Relaxed surfaces of MoN (Pm-3m)

Miller indices refer to the conventional cell with roughly a = 4.1 Å. A slab's termination, or an adsorbate's site, needn't be the most stable one. Unless it was free, the lattice is the bulk crystal's, which may come from another functional.

A (100) slab (9 Mo and 9 N atoms), relaxed in RPBE with the first 9 atoms held:
18
Lattice="4.1269 0 0 0 4.1269 0 0 0 24.8973" pbc="T T F"
N 0 0 5.628
Mo 2.063 0 6.112
Mo 0 2.063 6.112
N 2.063 0 8.014
N 0 2.063 8.014
Mo 2.063 2.063 7.983
N 0 0 10.167
Mo 2.063 0 10.167
Mo 0 2.063 10.167
N 2.063 0 12.15
N 0 2.063 12.15
Mo 2.063 2.063 12.154
N 0 0 14.226
Mo 2.063 0 14.364
Mo 0 2.063 14.364
Mo 2.063 2.063 16.234
N 2.063 0 16.311
N 0 2.063 16.311

A (100) slab (9 Mo and 9 N atoms), relaxed in RPBE with the first 9 atoms held:
18
Lattice="4.1269 0 0 0 4.1269 0 0 0 24.8973" pbc="T T F"
N 2.063 0 6.019
N 0 2.063 6.019
Mo 2.063 2.063 6.095
Mo 2.063 0 7.973
Mo 0 2.063 7.973
N 0 0 8.097
N 2.063 0 10.167
N 0 2.063 10.167
Mo 2.063 2.063 10.167
Mo 2.063 0 12.131
Mo 0 2.063 12.131
N 0 0 12.248
N 2.063 0 14.344
N 0 2.063 14.344
Mo 2.063 2.063 14.381
Mo 2.063 0 16.24
Mo 0 2.063 16.24
N 0 0 16.736

A (100) slab with H added as an adsorbate (1 H, 36 Mo and 36 N atoms), relaxed in RPBE with the first 36 atoms held:
73
Lattice="8.2538 0 0 0 8.2538 0 0 0 24.8973" pbc="T T F"
N 0 0 5.628
N 4.127 0 5.628
N 0 4.127 5.628
N 4.127 4.127 5.628
Mo 2.063 0 6.112
Mo 6.19 0 6.112
Mo 0 2.063 6.112
Mo 4.127 2.063 6.112
Mo 2.063 4.127 6.112
Mo 6.19 4.127 6.112
Mo 0 6.19 6.112
Mo 4.127 6.19 6.112
N 2.063 0 8.014
N 6.19 0 8.014
N 0 2.063 8.014
Mo 2.063 2.063 7.983
N 4.127 2.063 8.014
Mo 6.19 2.063 7.983
N 2.063 4.127 8.014
N 6.19 4.127 8.014
N 0 6.19 8.014
Mo 2.063 6.19 7.983
N 4.127 6.19 8.014
Mo 6.19 6.19 7.983
N 0 0 10.167
Mo 2.063 0 10.167
N 4.127 0 10.167
Mo 6.19 0 10.167
Mo 0 2.063 10.167
Mo 4.127 2.063 10.167
N 0 4.127 10.167
Mo 2.063 4.127 10.167
N 4.127 4.127 10.167
Mo 6.19 4.127 10.167
Mo 0 6.19 10.167
Mo 4.127 6.19 10.167
N 2.062 0.006 12.157
N 6.192 0.006 12.157
N 0 2.057 12.174
Mo 2.062 2.068 12.16
N 4.127 2.065 12.161
Mo 6.191 2.068 12.16
N 2.058 4.131 12.163
N 6.196 4.131 12.163
N 0 6.191 12.153
Mo 2.067 6.202 12.157
N 4.127 6.192 12.151
Mo 6.187 6.202 12.157
N 0 0.011 14.233
N 4.127 0.004 14.225
N 0 4.111 14.239
N 4.127 4.128 14.217
Mo 2.074 0.001 14.34
Mo 6.18 0.001 14.34
Mo 0 2.083 14.269
Mo 4.127 2.088 14.296
Mo 2.062 4.12 14.326
Mo 6.192 4.12 14.326
Mo 0 6.225 14.344
Mo 4.127 6.207 14.382
Mo 2.153 2.198 16.23
Mo 6.101 2.198 16.23
Mo 2.055 6.282 16.231
Mo 6.198 6.282 16.231
N 4.127 2.069 16.322
N 2.057 4.117 16.327
N 6.196 4.117 16.327
N 0 6.198 16.301
N 4.127 6.191 16.312
N 2.075 8.247 16.309
N 6.178 8.247 16.309
N 0 1.93 16.398
H 0 0.941 16.687

A (100) slab with H added as an adsorbate (1 H, 36 Mo and 36 N atoms), relaxed in RPBE with the first 36 atoms held:
73
Lattice="8.2538 0 0 0 8.2538 0 0 0 24.8973" pbc="T T F"
N 2.063 0 6.019
N 6.19 0 6.019
N 0 2.063 6.019
N 4.127 2.063 6.019
N 2.063 4.127 6.019
N 6.19 4.127 6.019
N 0 6.19 6.019
N 4.127 6.19 6.019
Mo 2.063 2.063 6.095
Mo 6.19 2.063 6.095
Mo 2.063 6.19 6.095
Mo 6.19 6.19 6.095
Mo 2.063 0 7.973
Mo 6.19 0 7.973
Mo 0 2.063 7.973
Mo 4.127 2.063 7.973
Mo 2.063 4.127 7.973
Mo 6.19 4.127 7.973
Mo 0 6.19 7.973
Mo 4.127 6.19 7.973
N 0 0 8.097
N 4.127 0 8.097
N 0 4.127 8.097
N 4.127 4.127 8.097
N 2.063 0 10.167
N 6.19 0 10.167
N 0 2.063 10.167
Mo 2.063 2.063 10.167
N 4.127 2.063 10.167
Mo 6.19 2.063 10.167
N 2.063 4.127 10.167
N 6.19 4.127 10.167
N 0 6.19 10.167
Mo 2.063 6.19 10.167
N 4.127 6.19 10.167
Mo 6.19 6.19 10.167
Mo 2.063 0 12.131
Mo 0 2.063 12.131
Mo 4.127 2.063 12.131
Mo 2.063 4.127 12.131
Mo 6.19 4.129 12.131
Mo 4.129 6.19 12.131
Mo 8.252 6.19 12.131
Mo 6.19 8.252 12.131
N 0 0 12.245
N 4.127 0 12.245
N 0 4.127 12.245
N 4.127 4.127 12.245
N 2.063 0.001 14.346
N 6.19 0.001 14.341
N 0.001 2.063 14.346
N 4.126 2.063 14.346
N 2.063 4.126 14.346
N 6.19 4.126 14.341
N 0.001 6.19 14.341
N 4.126 6.19 14.341
Mo 2.063 2.063 14.364
Mo 6.19 2.063 14.373
Mo 2.063 6.19 14.373
Mo 6.19 6.19 14.375
Mo 2.063 0.009 16.247
Mo 6.19 0.007 16.235
Mo 0.009 2.063 16.247
Mo 4.118 2.063 16.247
Mo 2.063 4.118 16.247
Mo 6.19 4.12 16.235
Mo 0.007 6.19 16.235
Mo 4.12 6.19 16.235
H 2.063 2.063 16.65
N 4.136 4.136 16.726
N 8.244 4.136 16.726
N 4.136 8.244 16.726
N 8.244 8.244 16.726

A (100) slab (36 Mo and 36 N atoms), relaxed in RPBE with the first 36 atoms held:
72
Lattice="8.2538 0 0 0 8.2538 0 0 0 24.8973" pbc="T T F"
N 0 0 5.628
N 4.127 0 5.628
N 0 4.127 5.628
N 4.127 4.127 5.628
Mo 2.063 0 6.112
Mo 6.19 0 6.112
Mo 0 2.063 6.112
Mo 4.127 2.063 6.112
Mo 2.063 4.127 6.112
Mo 6.19 4.127 6.112
Mo 0 6.19 6.112
Mo 4.127 6.19 6.112
N 2.063 0 8.014
N 6.19 0 8.014
N 0 2.063 8.014
Mo 2.063 2.063 7.983
N 4.127 2.063 8.014
Mo 6.19 2.063 7.983
N 2.063 4.127 8.014
N 6.19 4.127 8.014
N 0 6.19 8.014
Mo 2.063 6.19 7.983
N 4.127 6.19 8.014
Mo 6.19 6.19 7.983
N 0 0 10.167
Mo 2.063 0 10.167
N 4.127 0 10.167
Mo 6.19 0 10.167
Mo 0 2.063 10.167
Mo 4.127 2.063 10.167
N 0 4.127 10.167
Mo 2.063 4.127 10.167
N 4.127 4.127 10.167
Mo 6.19 4.127 10.167
Mo 0 6.19 10.167
Mo 4.127 6.19 10.167
N 2.063 0.001 12.15
N 6.19 0.001 12.15
N 0 2.063 12.15
N 4.127 2.063 12.15
N 2.064 4.128 12.15
N 6.19 4.128 12.15
N 0 6.19 12.149
N 4.127 6.19 12.149
Mo 2.063 2.064 12.151
Mo 6.191 2.064 12.151
Mo 2.063 6.191 12.151
Mo 6.19 6.191 12.151
N 4.127 -0.001 14.225
N 0 4.126 14.225
N 4.127 4.126 14.225
N 0 8.253 14.225
Mo 2.064 0 14.365
Mo 6.19 0 14.365
Mo 0 2.064 14.364
Mo 4.127 2.064 14.363
Mo 2.063 4.127 14.363
Mo 6.19 4.127 14.363
Mo 0 6.191 14.365
Mo 4.127 6.19 14.364
Mo 2.064 2.066 16.234
Mo 6.19 2.066 16.234
Mo 2.064 6.192 16.235
Mo 6.19 6.192 16.235
N 2.064 -0.001 16.312
N 6.19 -0.001 16.312
N 0 2.064 16.312
N 4.127 2.064 16.312
N 2.064 4.126 16.312
N 6.19 4.126 16.312
N 0 6.19 16.312
N 4.127 6.19 16.311

A (100) slab with N added as an adsorbate (36 Mo and 37 N atoms), relaxed in RPBE with the first 36 atoms held:
73
Lattice="8.2538 0 0 0 8.2538 0 0 0 24.8973" pbc="T T F"
N 2.063 0 6.019
N 6.19 0 6.019
N 0 2.063 6.019
N 4.127 2.063 6.019
N 2.063 4.127 6.019
N 6.19 4.127 6.019
N 0 6.19 6.019
N 4.127 6.19 6.019
Mo 2.063 2.063 6.095
Mo 6.19 2.063 6.095
Mo 2.063 6.19 6.095
Mo 6.19 6.19 6.095
Mo 2.063 0 7.973
Mo 6.19 0 7.973
Mo 0 2.063 7.973
Mo 4.127 2.063 7.973
Mo 2.063 4.127 7.973
Mo 6.19 4.127 7.973
Mo 0 6.19 7.973
Mo 4.127 6.19 7.973
N 0 0 8.097
N 4.127 0 8.097
N 0 4.127 8.097
N 4.127 4.127 8.097
N 2.063 0 10.167
N 6.19 0 10.167
N 0 2.063 10.167
Mo 2.063 2.063 10.167
N 4.127 2.063 10.167
Mo 6.19 2.063 10.167
N 2.063 4.127 10.167
N 6.19 4.127 10.167
N 0 6.19 10.167
Mo 2.063 6.19 10.167
N 4.127 6.19 10.167
Mo 6.19 6.19 10.167
Mo 2.063 0.002 12.135
Mo 6.19 0.003 12.132
Mo 4.13 2.063 12.132
Mo 8.251 2.063 12.132
Mo 2.063 4.125 12.135
Mo 6.19 4.124 12.132
Mo 4.129 6.19 12.135
Mo 8.252 6.19 12.135
N -0.001 0.001 12.24
N 4.128 0.001 12.24
N -0.001 4.126 12.24
N 4.128 4.126 12.24
N 0.004 2.063 14.329
Mo 2.063 2.063 14.348
N 4.123 2.063 14.329
N 6.19 4.131 14.329
Mo 2.063 6.19 14.349
Mo 6.19 6.19 14.348
N 6.19 8.25 14.329
N 2.063 0.002 14.364
Mo 6.19 2.063 14.383
N 2.063 4.125 14.364
N 4.128 6.19 14.364
N 8.252 6.19 14.364
Mo 0.032 2.063 16.229
Mo 4.095 2.063 16.229
Mo 6.19 4.159 16.229
Mo 6.19 8.222 16.229
Mo 2.063 4.208 16.274
Mo 0.082 6.19 16.274
Mo 4.045 6.19 16.274
Mo 2.063 8.172 16.274
N 4.158 0.031 16.707
N 8.223 0.031 16.707
N 4.158 4.096 16.707
N 8.223 4.096 16.707
N 2.063 6.19 17.169
